Relaxed structures: P42/nmc Nb4O5(100) on F-43m CdS(110)

3 cells of Nb4O5(100) on 4 of CdS(110), with [01-1] along [1-10]; the film is strained by +1.9% and −0.3% in the plane and −0.5% along its normal. The learned potential PET-MAD placed the film on the substrate, for up to three pairs of terminations. DFT then relaxed up to 6 Å on each side of the interface, with the rest of the substrate held and the rest of the film rigid, and the same atoms of each slab alone.

The interface (44 Cd, 48 Nb, 60 O and 44 S atoms), relaxed in r2SCAN+rVV10:
196
Lattice="8.2902 0 0 0 11.7241 0 0 0 48" pbc="T T F"
S 2.08 1.59 6.809
S 6.225 1.59 6.809
S 2.08 7.452 6.809
S 6.225 7.452 6.809
Cd 0.007 0.443 7.458
Cd 4.152 0.443 7.458
Cd 0.007 6.305 7.458
Cd 4.152 6.305 7.458
Cd 2.078 2.964 8.906
Cd 6.223 2.964 8.906
Cd 2.078 8.827 8.906
Cd 6.223 8.827 8.906
S 0.005 4.418 9.075
S 4.151 4.418 9.075
S 0.005 10.28 9.075
S 4.151 10.28 9.075
S 2.076 1.511 11.047
S 6.221 1.511 11.047
S 2.076 7.373 11.047
S 6.221 7.373 11.047
Cd 0.003 0.048 11.141
Cd 4.149 0.048 11.141
Cd 0.003 5.91 11.141
Cd 4.149 5.91 11.141
Cd 2.072 2.931 13.151
Cd 6.218 2.931 13.151
S 0 4.396 13.151
S 4.145 4.396 13.151
Cd 2.072 8.793 13.151
Cd 6.218 8.793 13.151
S 0 10.258 13.151
S 4.145 10.258 13.151
Cd 0 0 15.224
Cd 4.145 0 15.224
S 2.072 1.466 15.224
S 6.218 1.466 15.224
Cd 0 5.862 15.224
Cd 4.145 5.862 15.224
S 2.072 7.327 15.224
S 6.218 7.327 15.224
Cd 2.072 2.931 17.296
Cd 6.218 2.931 17.296
S 0 4.396 17.296
S 4.145 4.396 17.296
Cd 2.072 8.793 17.296
Cd 6.218 8.793 17.296
S 0 10.258 17.296
S 4.145 10.258 17.296
Cd 0 0 19.369
Cd 4.145 0 19.369
S 2.072 1.466 19.369
S 6.218 1.466 19.369
Cd 0 5.862 19.369
Cd 4.145 5.862 19.369
S 2.072 7.327 19.369
S 6.218 7.327 19.369
Cd 2.072 2.931 21.442
Cd 6.218 2.931 21.442
S 0 4.396 21.442
S 4.145 4.396 21.442
Cd 2.072 8.793 21.442
Cd 6.218 8.793 21.442
S 0 10.258 21.442
S 4.145 10.258 21.442
S 2.084 1.261 23.344
Cd 0.028 6.063 23.367
S 6.167 1.346 23.518
Cd 4.151 5.941 23.475
S 2.128 7.434 23.572
S 6.2 7.435 23.605
Cd 8.256 11.632 23.563
Cd 4.133 11.495 23.654
Cd 1.921 3.006 25.056
S 8.228 4.459 25.264
Cd 6.175 3.034 25.383
S 4.005 4.327 25.415
S 0.194 10.198 25.621
Cd 6.286 8.912 25.698
Cd 2.166 8.59 25.888
S 4.145 10.29 25.878
Cd 5.806 0.366 27.206
Cd 7.092 5.732 27.216
S 1.741 1.962 27.536
S 1.397 6.917 27.714
Cd 3.271 4.197 27.881
Cd 0.223 11.426 27.915
S 6.357 2.816 27.968
S 6.589 8.453 28.353
O 4.713 0.335 29.516
Nb 0.291 2.791 29.471
O 7.852 4.608 29.54
Nb 5.572 4.981 29.521
Nb 3.229 6.639 29.527
Nb 0.497 8.647 29.536
O 2.466 8.765 29.487
Nb 2.845 1.099 29.562
Nb 6.162 10.519 29.565
Nb 5.821 7.707 30.714
Nb 3.02 3.764 30.752
O 2.03 5.676 30.839
O 7.966 7.362 30.812
Nb 0.309 11.552 30.781
O 7.548 1.753 30.856
O 5.173 3.417 30.851
O 4.84 9.594 30.86
O 2.43 11.295 30.897
Nb 5.53 1.444 31.386
O 3.353 1.803 31.432
O 1.026 3.467 31.367
Nb 0.048 5.382 31.44
O 6.178 5.721 31.367
O 3.852 7.381 31.399
O 0.752 9.593 31.392
O 6.627 11.264 31.443
Nb 2.888 9.329 31.47
O 0.825 0.634 32.711
Nb 5.802 4.185 32.747
O 3.582 4.519 32.703
O 6.385 8.443 32.701
Nb 3.037 0.269 32.791
Nb 8.042 2.602 32.764
Nb 2.542 6.51 32.761
Nb 0.306 8.093 32.767
Nb 5.309 10.387 32.784
Nb 5.545 1.432 34.12
Nb 0.019 5.345 34.144
O 3.416 1.746 34.187
O 1.026 3.429 34.173
O 6.168 5.654 34.175
O 3.796 7.331 34.188
Nb 2.795 9.247 34.163
O 0.651 9.558 34.181
O 6.555 11.254 34.185
O 7.542 1.73 34.66
O 5.174 3.411 34.658
Nb 3.032 3.729 34.711
O 2.015 5.638 34.66
O 7.937 7.319 34.658
Nb 5.796 7.637 34.711
O 4.778 9.547 34.66
O 2.411 11.227 34.658
Nb 0.269 11.545 34.711
O 4.958 0.601 36.069
Nb 2.773 0.985 36.07
Nb 0.521 2.587 36.069
O 7.722 4.509 36.069
Nb 5.537 4.893 36.07
Nb 3.284 6.495 36.069
O 2.195 8.417 36.069
Nb 0.01 8.801 36.07
Nb 6.047 10.403 36.069
Nb 3.015 3.715 37.37
Nb 5.779 7.623 37.37
Nb 0.252 11.531 37.37
O 7.561 1.74 37.496
O 5.165 3.435 37.498
O 2.034 5.648 37.496
O 7.928 7.343 37.498
O 4.797 9.556 37.496
O 2.401 11.251 37.498
O 3.423 1.744 37.947
O 1.02 3.447 37.948
O 6.187 5.652 37.947
O 3.783 7.355 37.948
O 0.66 9.56 37.947
O 6.546 11.263 37.948
Nb 5.562 1.458 38.024
Nb 0.035 5.366 38.024
Nb 2.799 9.274 38.024
O 0.89 0.706 39.297
O 3.653 4.614 39.297
O 6.416 8.521 39.297
Nb 3.077 0.295 39.42
Nb 8.06 2.63 39.419
Nb 5.84 4.203 39.42
Nb 2.533 6.538 39.419
Nb 0.314 8.111 39.42
Nb 5.297 10.446 39.419
Nb 5.576 1.467 40.632
Nb 0.049 5.375 40.632
Nb 2.812 9.283 40.632
O 1.072 3.389 40.741
O 3.835 7.297 40.741
O 6.599 11.205 40.741
O 3.363 1.769 40.751
O 6.127 5.677 40.751
O 0.6 9.585 40.751
Nb 3.035 3.736 40.873
Nb 5.798 7.644 40.873
Nb 0.272 11.552 40.873
O 7.605 1.59 41.2
O 5.016 3.425 41.201
O 2.078 5.498 41.2
O 7.779 7.333 41.201
O 4.842 9.406 41.2
O 2.252 11.241 41.201

The strained slab of P42/nmc Nb4O5(100) alone (48 Nb and 60 O atoms), relaxed in r2SCAN+rVV10:
108
Lattice="8.2902 0 0 0 11.7241 0 0 0 25.6" pbc="T T F"
O 7.233 3.759 6.343
O 1.845 7.689 6.334
O 4.444 11.671 6.35
Nb 3.143 0.924 7.45
Nb 0.279 2.95 7.502
Nb 6.021 4.731 7.5
Nb 3.181 6.804 7.458
Nb 0.613 8.65 7.472
Nb 5.733 10.821 7.501
O 7.601 1.67 8.632
Nb 3.085 3.69 8.56
O 7.955 7.337 8.644
Nb 5.807 7.627 8.552
Nb 0.348 11.512 8.57
O 5.199 3.393 8.696
O 2.111 5.615 8.679
O 4.832 9.527 8.698
O 2.476 11.249 8.75
Nb 5.561 1.381 9.296
O 3.439 1.758 9.301
O 1.12 3.441 9.289
Nb 0.071 5.321 9.278
O 6.234 5.691 9.282
O 3.886 7.316 9.307
Nb 2.808 9.211 9.281
O 0.681 9.596 9.299
O 6.644 11.247 9.27
O 0.839 0.572 10.505
O 3.629 4.464 10.513
O 6.375 8.384 10.498
Nb 3.077 0.207 10.648
Nb 8.087 2.544 10.612
Nb 5.843 4.141 10.623
Nb 2.547 6.435 10.623
Nb 0.297 8.041 10.611
Nb 5.326 10.37 10.624
Nb 5.562 1.363 11.984
O 3.441 1.691 12.018
O 1.043 3.38 12.01
Nb 0.031 5.271 11.978
O 6.204 5.596 12.015
O 3.807 7.286 12.012
Nb 2.796 9.167 11.979
O 0.678 9.499 12.013
O 6.58 11.196 12.018
O 7.562 1.671 12.495
O 5.194 3.352 12.492
Nb 3.053 3.67 12.545
O 2.035 5.579 12.495
O 7.958 7.26 12.492
Nb 5.816 7.578 12.545
O 4.799 9.488 12.495
O 2.431 11.168 12.492
Nb 0.289 11.486 12.545
O 4.979 0.542 13.904
Nb 2.793 0.925 13.904
Nb 0.541 2.528 13.904
O 7.742 4.45 13.904
Nb 5.557 4.833 13.904
Nb 3.304 6.436 13.904
O 2.215 8.358 13.904
Nb 0.03 8.742 13.904
Nb 6.068 10.344 13.904
Nb 3.036 3.655 15.204
Nb 5.799 7.563 15.204
Nb 0.272 11.472 15.204
O 7.581 1.681 15.331
O 5.185 3.376 15.332
O 2.054 5.589 15.331
O 7.948 7.284 15.332
O 4.818 9.497 15.331
O 2.421 11.192 15.332
O 3.444 1.685 15.782
O 1.04 3.388 15.783
O 6.207 5.593 15.782
O 3.803 7.296 15.783
O 0.68 9.501 15.782
O 6.567 11.204 15.783
Nb 5.582 1.399 15.858
Nb 0.056 5.306 15.858
Nb 2.819 9.214 15.858
O 0.91 0.646 17.132
O 3.673 4.554 17.132
O 6.437 8.462 17.132
Nb 3.097 0.236 17.255
Nb 8.08 2.571 17.253
Nb 5.861 4.144 17.255
Nb 2.554 6.479 17.253
Nb 0.334 8.052 17.255
Nb 5.317 10.387 17.253
Nb 5.596 1.408 18.467
Nb 0.069 5.316 18.467
Nb 2.833 9.224 18.467
O 3.384 1.71 18.585
O 1.092 3.329 18.576
O 6.147 5.618 18.585
O 3.856 7.237 18.576
O 0.62 9.526 18.585
O 6.619 11.146 18.576
Nb 3.055 3.676 18.708
Nb 5.819 7.584 18.708
Nb 0.292 11.492 18.708
O 7.625 1.531 19.035
O 5.036 3.366 19.035
O 2.099 5.439 19.035
O 7.8 7.274 19.035
O 4.862 9.347 19.035
O 2.273 11.182 19.035

The interface (44 Cd, 48 Nb, 60 O and 44 S atoms), relaxed in r2SCAN+rVV10:
196
Lattice="8.2902 0 0 0 11.7241 0 0 0 50.4" pbc="T T F"
S 2.08 1.59 7.54
S 6.225 1.59 7.54
S 2.08 7.452 7.54
S 6.225 7.452 7.54
Cd 0.007 0.443 8.189
Cd 4.152 0.443 8.189
Cd 0.007 6.305 8.189
Cd 4.152 6.305 8.189
Cd 2.078 2.964 9.637
Cd 6.223 2.964 9.637
Cd 2.078 8.827 9.637
Cd 6.223 8.827 9.637
S 0.005 4.418 9.806
S 4.151 4.418 9.806
S 0.005 10.28 9.806
S 4.151 10.28 9.806
S 2.076 1.511 11.778
S 6.221 1.511 11.778
S 2.076 7.373 11.778
S 6.221 7.373 11.778
Cd 0.003 0.048 11.872
Cd 4.149 0.048 11.872
Cd 0.003 5.91 11.872
Cd 4.149 5.91 11.872
Cd 2.072 2.931 13.882
Cd 6.218 2.931 13.882
S 0 4.396 13.882
S 4.145 4.396 13.882
Cd 2.072 8.793 13.882
Cd 6.218 8.793 13.882
S 0 10.258 13.882
S 4.145 10.258 13.882
Cd 0 0 15.955
Cd 4.145 0 15.955
S 2.072 1.466 15.955
S 6.218 1.466 15.955
Cd 0 5.862 15.955
Cd 4.145 5.862 15.955
S 2.072 7.327 15.955
S 6.218 7.327 15.955
Cd 2.072 2.931 18.027
Cd 6.218 2.931 18.027
S 0 4.396 18.027
S 4.145 4.396 18.027
Cd 2.072 8.793 18.027
Cd 6.218 8.793 18.027
S 0 10.258 18.027
S 4.145 10.258 18.027
Cd 0 0 20.1
Cd 4.145 0 20.1
S 2.072 1.466 20.1
S 6.218 1.466 20.1
Cd 0 5.862 20.1
Cd 4.145 5.862 20.1
S 2.072 7.327 20.1
S 6.218 7.327 20.1
Cd 2.072 2.931 22.172
Cd 6.218 2.931 22.172
S 0 4.396 22.172
S 4.145 4.396 22.172
Cd 2.072 8.793 22.172
Cd 6.218 8.793 22.172
S 0 10.258 22.172
S 4.145 10.258 22.172
S 2.082 1.413 24.143
Cd 0.12 5.925 24.164
Cd 4.127 5.952 24.17
S 6.287 7.282 24.239
S 6.162 1.459 24.278
S 2.096 7.463 24.331
Cd 4.116 11.646 24.282
Cd 8.271 11.714 24.282
S 0.127 4.284 26.109
Cd 6.223 3.058 26.232
S 4.292 9.956 26.226
Cd 2.226 2.87 26.268
S 4.16 4.544 26.306
Cd 6.438 8.627 26.372
Cd 1.924 9.044 26.419
S 8.139 10.442 26.475
S 2.341 0.802 27.592
Cd 4.785 0.073 27.797
Cd 4.059 6.309 28.087
Cd 0.065 5.538 28.21
S 1.827 7.369 28.388
S 6.205 1.977 28.566
S 6.472 7.32 28.648
Cd 8.223 0.447 28.664
O 7.611 4.24 29.836
Nb 0.036 8.532 29.892
O 7.292 10.125 29.881
O 4.441 0.013 30.044
O 1.612 9.966 29.963
Nb 5.56 4.061 30.144
O 4.406 5.605 30.126
Nb 2.423 0.249 30.155
O 1.887 2.159 30.17
Nb 5.276 1.221 31.301
O 4.43 8.653 31.339
O 1.792 4.859 31.413
Nb 5.595 6.772 31.373
Nb 0.119 10.904 31.378
Nb 2.7 3.201 31.462
Nb 7.804 5.267 31.468
Nb 2.599 9.17 31.514
O 7.156 0.806 31.565
Nb 8.212 8.099 32.605
Nb 2.62 0.21 32.816
O 1.651 2.15 32.848
Nb 5.471 4.067 32.784
O 4.42 5.992 32.818
O 2.037 7.753 32.849
O 7.167 9.954 32.833
O 4.764 11.625 32.802
O 7.605 3.795 32.865
O 6.187 7.743 33.219
O 5.77 2.114 33.307
O 0.292 6.102 33.295
O 0.65 11.65 33.349
Nb 7.921 1.813 33.383
O 3.452 3.808 33.35
Nb 2.409 5.745 33.366
Nb 5.191 9.63 33.356
O 3.031 9.96 33.375
Nb 5.418 0.656 34.715
O 3.26 1.076 34.712
Nb 2.156 2.996 34.741
Nb 8.22 4.604 34.718
O 6.037 4.986 34.702
Nb 4.945 6.892 34.694
Nb 2.661 8.463 34.744
O 0.484 8.87 34.688
Nb 7.679 10.766 34.72
Nb 7.95 1.827 36.073
O 5.805 2.146 36.126
O 3.436 3.825 36.122
Nb 2.424 5.736 36.073
O 0.278 6.054 36.126
O 6.199 7.732 36.122
Nb 5.187 9.643 36.073
O 3.041 9.962 36.126
O 0.672 11.64 36.122
O 1.652 2.132 36.611
O 7.575 3.813 36.608
O 4.416 6.04 36.611
O 2.048 7.721 36.608
O 7.179 9.948 36.611
O 4.811 11.629 36.608
Nb 2.67 0.222 36.661
Nb 5.433 4.13 36.661
Nb 8.196 8.038 36.661
O 7.356 0.989 38.01
Nb 5.183 1.384 38.009
Nb 2.925 2.983 38.01
O 1.829 4.896 38.01
Nb 7.947 5.292 38.009
Nb 5.688 6.891 38.01
O 4.593 8.805 38.01
Nb 2.42 9.2 38.009
Nb 0.161 10.799 38.01
Nb 2.694 0.261 39.384
O 1.647 2.122 39.387
O 7.562 3.802 39.387
Nb 5.458 4.169 39.384
O 4.41 6.029 39.387
O 2.035 7.71 39.387
Nb 8.221 8.077 39.384
O 7.174 9.938 39.387
O 4.799 11.618 39.387
O 5.808 2.14 39.909
O 3.429 3.821 39.911
O 0.281 6.048 39.909
O 6.192 7.729 39.911
O 3.045 9.956 39.909
O 0.666 11.637 39.911
Nb 7.96 1.841 39.955
Nb 2.433 5.749 39.955
Nb 5.197 9.657 39.955
Nb 5.386 0.764 41.317
O 3.385 1.238 41.31
Nb 2.265 2.972 41.321
Nb 8.15 4.672 41.317
O 6.148 5.146 41.31
Nb 5.028 6.88 41.321
Nb 2.623 8.58 41.317
O 0.622 9.054 41.31
Nb 7.792 10.788 41.321
Nb 7.805 1.628 42.606
Nb 2.279 5.536 42.606
Nb 5.042 9.444 42.606
O 5.939 1.806 42.89
O 3.044 3.823 42.906
O 0.412 5.713 42.89
O 5.808 7.731 42.906
O 3.176 9.622 42.89
O 0.281 11.639 42.906

The strained slab of P42/nmc Nb4O5(100) alone (48 Nb and 60 O atoms), relaxed in r2SCAN+rVV10:
108
Lattice="8.2902 0 0 0 11.7241 0 0 0 26.88" pbc="T T F"
O 2.355 2.23 6.922
O 4.817 0.509 6.965
O 7.58 4.172 7.016
O 4.768 6.083 7.034
O 1.905 10.383 6.985
O 7.532 9.973 7.114
Nb 2.899 0.375 7.171
Nb 5.671 4.405 7.218
Nb 8.027 8.159 7.254
O 7.434 0.965 8.503
Nb 5.536 1.364 8.508
Nb 2.856 3.222 8.465
O 1.859 4.856 8.481
Nb 8.056 5.328 8.51
Nb 5.74 7.028 8.451
O 4.525 8.784 8.483
Nb 0.28 10.903 8.469
Nb 2.626 9.323 8.559
Nb 2.784 0.319 9.792
Nb 5.546 4.245 9.837
Nb 8.289 8.104 9.787
O 4.942 0.028 9.884
O 1.788 2.256 9.875
O 7.682 3.934 9.934
O 4.537 6.148 9.941
O 2.181 7.837 9.923
O 7.329 10.083 9.895
O 0.796 0.047 10.396
O 5.919 2.269 10.428
O 3.572 3.909 10.397
O 0.438 6.161 10.409
O 6.303 7.868 10.403
Nb 5.317 9.736 10.441
O 3.18 10.071 10.424
Nb 8.07 1.936 10.468
Nb 2.551 5.842 10.463
Nb 5.561 0.774 11.808
O 3.389 1.17 11.774
Nb 2.299 3.084 11.805
Nb 0.045 4.691 11.807
O 6.169 5.103 11.784
Nb 5.052 6.998 11.804
Nb 2.787 8.581 11.812
O 0.63 9.005 11.798
Nb 7.829 10.895 11.796
O 0.804 0.026 13.204
Nb 8.082 1.937 13.155
O 5.937 2.255 13.208
O 3.568 3.934 13.204
Nb 2.556 5.845 13.155
O 0.41 6.163 13.208
O 6.331 7.842 13.204
Nb 5.319 9.753 13.155
O 3.173 10.071 13.208
O 4.944 0.014 13.689
Nb 2.802 0.331 13.742
O 1.784 2.241 13.692
O 7.707 3.922 13.689
Nb 5.565 4.239 13.742
O 4.548 6.149 13.692
O 2.18 7.83 13.689
Nb 0.038 8.147 13.742
O 7.311 10.057 13.692
O 7.488 1.098 15.092
Nb 5.315 1.494 15.09
Nb 3.057 3.092 15.091
O 1.962 5.006 15.092
Nb 8.079 5.402 15.09
Nb 5.82 7 15.091
O 4.725 8.914 15.092
Nb 2.552 9.309 15.09
Nb 0.293 10.908 15.091
O 4.931 0.003 16.469
Nb 2.826 0.37 16.465
O 1.779 2.231 16.468
O 7.694 3.911 16.469
Nb 5.59 4.278 16.465
O 4.543 6.139 16.468
O 2.168 7.819 16.469
Nb 0.063 8.186 16.465
O 7.306 10.047 16.468
O 0.798 0.022 16.993
Nb 8.092 1.95 17.036
O 5.941 2.249 16.99
O 3.561 3.93 16.993
Nb 2.565 5.858 17.036
O 0.414 6.157 16.99
O 6.325 7.838 16.993
Nb 5.329 9.766 17.036
O 3.177 10.065 16.99
Nb 5.519 0.873 18.398
O 3.517 1.347 18.392
Nb 2.397 3.081 18.403
Nb 8.282 4.781 18.398
O 6.281 5.255 18.392
Nb 5.161 6.989 18.403
Nb 2.755 8.689 18.398
O 0.754 9.163 18.392
Nb 7.924 10.897 18.403
Nb 7.938 1.737 19.688
Nb 2.411 5.645 19.688
Nb 5.174 9.553 19.688
O 0.413 0.024 19.988
O 6.071 1.915 19.972
O 3.176 3.932 19.988
O 0.544 5.823 19.972
O 5.94 7.84 19.988
O 3.308 9.731 19.972

The interface (44 Cd, 48 Nb, 60 O and 44 S atoms), relaxed in r2SCAN+rVV10:
196
Lattice="8.2902 0 0 0 11.7241 0 0 0 50.4" pbc="T T F"
S 2.08 1.59 7.516
S 6.225 1.59 7.516
S 2.08 7.452 7.516
S 6.225 7.452 7.516
Cd 0.007 0.443 8.165
Cd 4.152 0.443 8.165
Cd 0.007 6.305 8.165
Cd 4.152 6.305 8.165
Cd 2.078 2.964 9.614
Cd 6.223 2.964 9.614
Cd 2.078 8.827 9.614
Cd 6.223 8.827 9.614
S 0.005 4.418 9.783
S 4.151 4.418 9.783
S 0.005 10.28 9.783
S 4.151 10.28 9.783
Cd 0.003 0.048 11.848
Cd 4.149 0.048 11.848
S 2.076 1.511 11.754
S 6.221 1.511 11.754
Cd 0.003 5.91 11.848
Cd 4.149 5.91 11.848
S 2.076 7.373 11.754
S 6.221 7.373 11.754
Cd 2.072 2.931 13.858
Cd 6.218 2.931 13.858
S 0 4.396 13.858
S 4.145 4.396 13.858
Cd 2.072 8.793 13.858
Cd 6.218 8.793 13.858
S 0 10.258 13.858
S 4.145 10.258 13.858
Cd 0 0 15.931
Cd 4.145 0 15.931
S 2.072 1.466 15.931
S 6.218 1.466 15.931
Cd 0 5.862 15.931
Cd 4.145 5.862 15.931
S 2.072 7.327 15.931
S 6.218 7.327 15.931
Cd 2.072 2.931 18.003
Cd 6.218 2.931 18.003
S 0 4.396 18.003
S 4.145 4.396 18.003
Cd 2.072 8.793 18.003
Cd 6.218 8.793 18.003
S 0 10.258 18.003
S 4.145 10.258 18.003
Cd 0 0 20.076
Cd 4.145 0 20.076
S 2.072 1.466 20.076
S 6.218 1.466 20.076
Cd 0 5.862 20.076
Cd 4.145 5.862 20.076
S 2.072 7.327 20.076
S 6.218 7.327 20.076
Cd 2.072 2.931 22.148
Cd 6.218 2.931 22.148
S 0 4.396 22.148
S 4.145 4.396 22.148
Cd 2.072 8.793 22.148
Cd 6.218 8.793 22.148
S 0 10.258 22.148
S 4.145 10.258 22.148
Cd 4.159 5.949 24.12
Cd 0.067 6 24.138
S 2.018 1.384 24.167
S 6.161 1.439 24.17
Cd 8.208 11.69 24.217
S 6.228 7.387 24.277
S 2.136 7.459 24.311
Cd 4.108 11.657 24.267
S 4.129 4.227 25.998
Cd 6.382 3.006 26.144
Cd 1.963 2.896 26.173
S 0.089 4.552 26.216
S 8.185 10.262 26.28
Cd 6.13 8.811 26.409
Cd 2.012 8.954 26.438
S 4.144 10.372 26.489
Cd 3.627 5.881 27.686
Cd 4.644 0.643 28.072
S 2.283 1.57 28.285
S 6.726 1.909 28.306
S 5.837 6.958 28.31
Cd 8.155 5.854 28.365
S 1.859 7.354 28.447
Cd 0.124 11.648 28.498
O 1.562 4.117 30.516
O 7.48 5.832 30.528
O 4.504 2.033 30.634
O 4.272 8.061 30.639
Nb 2.477 2.278 30.7
Nb 5.332 6.248 30.685
O 1.796 9.817 30.677
O 6.994 0.25 30.776
Nb 7.978 10.12 30.87
O 3.492 5.795 30.994
Nb 2.297 7.916 31.036
O 0.004 8.198 31.018
Nb 7.832 3.869 31.116
O 5.7 4.325 31.083
O 6.015 9.845 31.058
Nb 4.992 0.029 31.189
O 2.829 0.394 31.176
O 0.594 1.971 31.161
Nb 2.088 5.12 32.326
Nb 8.149 6.688 32.344
O 5.889 6.985 32.35
Nb 7.518 1.225 32.444
Nb 5.286 2.813 32.38
O 3.048 3.117 32.411
Nb 4.76 8.996 32.392
Nb 2.53 10.571 32.429
O 0.366 11.002 32.47
Nb 5.017 0.033 33.784
Nb 7.824 3.94 33.764
O 5.669 4.251 33.843
O 3.307 5.913 33.834
Nb 2.281 7.815 33.78
O 0.14 8.145 33.837
O 6.041 9.835 33.836
O 2.882 0.334 33.87
O 0.531 2.017 33.867
O 7.022 0.329 34.318
O 4.64 2.025 34.292
O 1.529 4.25 34.272
O 7.446 5.926 34.27
O 4.293 8.113 34.297
O 1.891 9.8 34.325
Nb 2.507 2.315 34.409
Nb 5.291 6.205 34.409
Nb 8.024 10.106 34.414
Nb 0.01 1.163 35.723
O 7.211 3.085 35.723
Nb 5.026 3.469 35.724
Nb 2.773 5.072 35.723
O 1.684 6.993 35.723
Nb 7.789 7.377 35.724
Nb 5.536 8.98 35.723
O 4.447 10.901 35.723
Nb 2.262 11.285 35.724
O 7.03 0.31 37.134
O 4.662 1.986 37.134
Nb 2.518 2.308 37.081
O 1.503 4.218 37.134
O 7.426 5.894 37.134
Nb 5.282 6.216 37.081
O 4.267 8.126 37.134
O 1.899 9.802 37.134
Nb 8.045 10.124 37.081
O 2.894 0.321 37.606
O 0.518 2.004 37.608
O 5.658 4.229 37.606
O 3.281 5.912 37.608
O 0.131 8.137 37.606
O 6.045 9.82 37.608
Nb 5.037 0.009 37.671
Nb 7.8 3.917 37.671
Nb 2.273 7.825 37.671
Nb 7.536 1.158 38.995
Nb 5.291 2.749 38.997
Nb 2.01 5.066 38.995
Nb 8.054 6.657 38.997
Nb 4.773 8.974 38.995
Nb 2.527 10.565 38.997
O 3.03 3.032 39.112
O 5.794 6.94 39.112
O 0.267 10.848 39.112
Nb 5.048 0.018 40.272
Nb 7.811 3.926 40.272
Nb 2.284 7.834 40.272
O 2.932 0.377 40.387
O 0.562 2.049 40.387
O 5.695 4.285 40.387
O 3.326 5.957 40.387
O 0.168 8.193 40.387
O 6.089 9.864 40.387
O 7.052 0.326 40.928
O 4.664 2.009 40.928
O 1.526 4.234 40.928
O 7.427 5.917 40.928
O 4.289 8.142 40.928
O 1.901 9.825 40.928
Nb 2.569 2.385 41.082
Nb 5.333 6.293 41.082
Nb 8.096 10.201 41.082
Nb 8.276 1.304 42.184
Nb 5.214 3.466 42.176
Nb 2.749 5.212 42.184
Nb 7.978 7.374 42.176
Nb 5.513 9.12 42.184
Nb 2.451 11.282 42.176
O 6.811 2.495 42.89
O 1.284 6.403 42.89
O 4.048 10.311 42.89

The strained slab of P42/nmc Nb4O5(100) alone (48 Nb and 60 O atoms), relaxed in r2SCAN+rVV10:
108
Lattice="8.2902 0 0 0 11.7241 0 0 0 25.6" pbc="T T F"
O 7.162 0.222 6.555
O 4.513 2.095 6.551
O 1.636 4.13 6.555
O 7.276 6.003 6.551
O 4.399 8.038 6.555
O 1.75 9.911 6.551
Nb 2.571 2.401 6.911
Nb 5.335 6.309 6.911
Nb 8.098 10.217 6.911
Nb 5.079 0.088 7.178
O 2.883 0.443 7.179
O 0.618 2.045 7.172
Nb 7.842 3.996 7.178
O 5.647 4.351 7.179
O 3.382 5.953 7.172
Nb 2.315 7.904 7.178
O 0.12 8.259 7.179
O 6.145 9.861 7.172
Nb 7.55 1.248 8.422
Nb 5.352 2.801 8.424
Nb 2.023 5.157 8.422
Nb 8.115 6.709 8.424
Nb 4.786 9.065 8.422
Nb 2.588 10.617 8.424
O 3.087 3.132 8.542
O 5.85 7.04 8.542
O 0.323 10.948 8.542
Nb 5.059 0.055 9.817
Nb 7.822 3.963 9.817
Nb 2.295 7.871 9.817
O 2.92 0.341 9.903
O 0.516 2.042 9.902
O 5.683 4.249 9.903
O 3.279 5.95 9.902
O 0.156 8.157 9.903
O 6.043 9.858 9.902
O 7.051 0.348 10.351
O 4.671 2.028 10.352
O 1.524 4.256 10.352
O 7.435 5.936 10.352
O 4.287 8.164 10.352
O 1.908 9.844 10.352
Nb 2.507 2.306 10.495
Nb 5.27 6.214 10.495
Nb 8.034 10.122 10.495
Nb 0.016 1.181 11.782
O 7.217 3.103 11.782
Nb 5.032 3.487 11.782
Nb 2.779 5.09 11.782
O 1.69 7.011 11.782
Nb 7.795 7.395 11.782
Nb 5.543 8.998 11.782
O 4.454 10.919 11.782
Nb 2.268 11.303 11.782
Nb 2.525 2.326 13.14
Nb 5.288 6.234 13.14
Nb 8.051 10.142 13.14
O 7.036 0.328 13.193
O 4.669 2.004 13.192
O 1.509 4.236 13.193
O 7.432 5.912 13.192
O 4.273 8.144 13.193
O 1.905 9.82 13.192
Nb 5.043 0.027 13.73
O 2.901 0.339 13.665
O 0.524 2.022 13.666
Nb 7.806 3.935 13.73
O 5.664 4.247 13.665
O 3.288 5.93 13.666
Nb 2.279 7.843 13.73
O 0.137 8.155 13.665
O 6.051 9.838 13.666
Nb 7.542 1.176 15.054
Nb 5.297 2.767 15.056
Nb 2.016 5.084 15.054
Nb 8.06 6.675 15.056
Nb 4.779 8.992 15.054
Nb 2.533 10.583 15.056
O 3.037 3.05 15.171
O 5.8 6.958 15.171
O 0.273 10.866 15.171
Nb 5.054 0.036 16.331
Nb 7.817 3.944 16.331
Nb 2.29 7.852 16.331
O 2.938 0.395 16.446
O 0.568 2.067 16.446
O 5.701 4.303 16.446
O 3.332 5.974 16.446
O 0.174 8.211 16.446
O 6.095 9.883 16.446
O 7.058 0.344 16.987
O 4.67 2.026 16.987
O 1.532 4.252 16.987
O 7.434 5.934 16.987
O 4.295 8.16 16.987
O 1.907 9.843 16.987
Nb 2.575 2.404 17.141
Nb 5.339 6.311 17.141
Nb 8.102 10.22 17.141
Nb 8.282 1.322 18.242
Nb 5.22 3.484 18.235
Nb 2.756 5.23 18.242
Nb 7.984 7.392 18.235
Nb 5.519 9.138 18.242
Nb 2.457 11.3 18.235
O 6.817 2.513 18.949
O 1.29 6.421 18.949
O 4.054 10.329 18.949
